Relaxed crystal structures

NaLaMg7As6 (P312), relaxed in r2SCAN:
{"group": "P312", "cell": {"a": 7.522, "c": 7.089}, "sites": [["Mg", "1a", 0, 0, 0], ["La", "1c", "1/3", "2/3", 0], ["Na", "1e", "2/3", "1/3", 0], ["As", "6l", 0.3266, -0.0029, 0.2493], ["Mg", "6l", 0.3342, 0.0034, 0.6353]]}

K2NaLaAs2 (Ibam), relaxed in r2SCAN:
{"group": "Ibam", "cell": {"a": 7.373, "b": 15.149, "c": 7.449}, "sites": [["La", "4a", 0, 0, 0.25], ["Na", "4b", 0.5, 0, 0.25], ["As", "8j", 0.2397, 0.0985, 0], ["K", "8j", 0.1778, 0.3141, 0]]}

Cs2KLaAs2 (Ibam), relaxed in r2SCAN:
{"group": "Ibam", "cell": {"a": 7.87, "b": 16.44, "c": 7.779}, "sites": [["La", "4a", 0, 0, 0.25], ["K", "4b", 0.5, 0, 0.25], ["As", "8j", 0.2095, 0.0951, 0], ["Cs", "8j", 0.2193, 0.3149, 0]]}
